Relaxed structures: P63/mmc Lu(10-10) on Fm-3m LiCl(100)

2 cells of Lu(10-10) on 3 of LiCl(100), with [1-210] along [011]; the film is strained by +2.7% and −1.3% in the plane and −0.8% along its normal. The learned potential PET-MAD placed the film on the substrate, for up to three pairs of terminations. DFT then relaxed up to 6 Å on each side of the interface, with the rest of the substrate held and the rest of the film rigid, and the same atoms of each slab alone.

The interface (Cl24Li24Lu16), relaxed in r2SCAN+rVV10:
64
Lattice="3.5939 0 0 0 10.7818 0 0 0 44.8" pbc="T T F"
Cl 0.003 3.591 7.299
Cl 0.003 7.185 7.299
Cl 0.003 10.779 7.299
Li 1.8 1.8 7.476
Li 1.8 5.394 7.476
Li 1.8 8.988 7.476
Li 0.009 0.006 9.84
Li 0.009 3.6 9.84
Li 0.009 7.194 9.84
Cl 1.797 1.794 9.906
Cl 1.797 5.388 9.906
Cl 1.797 8.982 9.906
Cl 0 0 12.425
Li 1.797 1.797 12.425
Cl 0 3.594 12.425
Li 1.797 5.391 12.425
Cl 0 7.188 12.425
Li 1.797 8.985 12.425
Li 0 0 14.966
Cl 1.797 1.797 14.966
Li 0 3.594 14.966
Cl 1.797 5.391 14.966
Li 0 7.188 14.966
Cl 1.797 8.985 14.966
Cl 0 0 17.507
Li 1.797 1.797 17.507
Cl 0 3.594 17.507
Li 1.797 5.391 17.507
Cl 0 7.188 17.507
Li 1.797 8.985 17.507
Li 0 0 20.049
Cl 1.797 1.797 20.049
Li 0 3.594 20.049
Cl 1.797 5.391 20.049
Li 0 7.188 20.049
Cl 1.797 8.985 20.049
Cl 0.002 0.038 22.549
Cl 0.002 7.152 22.549
Li 1.798 8.986 22.549
Li 1.798 1.85 22.584
Cl 0.002 3.595 22.636
Li 1.798 5.339 22.584
Li 0.003 7.337 25.009
Cl 1.8 8.987 24.972
Li 0.003 10.637 25.01
Cl 1.801 1.69 25.25
Cl 1.801 5.503 25.249
Li 0.004 3.597 25.828
Lu 1.803 1.151 27.92
Lu 1.803 6.043 27.919
Lu 0.006 8.988 28.903
Lu 0.006 3.597 29.207
Lu 0.006 0.855 30.847
Lu 0.006 6.339 30.847
Lu 1.804 8.988 31.818
Lu 1.804 3.597 31.945
Lu 1.803 0.902 33.951
Lu 1.803 6.293 33.951
Lu 0.008 3.599 34.897
Lu 0.008 8.99 34.897
Lu 0.008 0.904 36.786
Lu 0.008 6.295 36.786
Lu 1.801 3.599 37.738
Lu 1.801 8.99 37.738

The strained slab of P63/mmc Lu(10-10) alone (Lu16), relaxed in r2SCAN+rVV10:
16
Lattice="3.5939 0 0 0 10.7818 0 0 0 23.04" pbc="T T F"
Lu 1.815 0.909 6.558
Lu 1.815 6.3 6.558
Lu 0.019 3.604 7.605
Lu 0.019 8.995 7.605
Lu 0.018 0.909 9.432
Lu 0.018 6.3 9.432
Lu 1.816 3.605 10.452
Lu 1.816 8.995 10.452
Lu 1.814 0.91 12.531
Lu 1.814 6.301 12.531
Lu 0.019 3.607 13.477
Lu 0.019 8.998 13.477
Lu 0.019 0.912 15.365
Lu 0.019 6.303 15.365
Lu 1.812 3.607 16.317
Lu 1.812 8.998 16.317
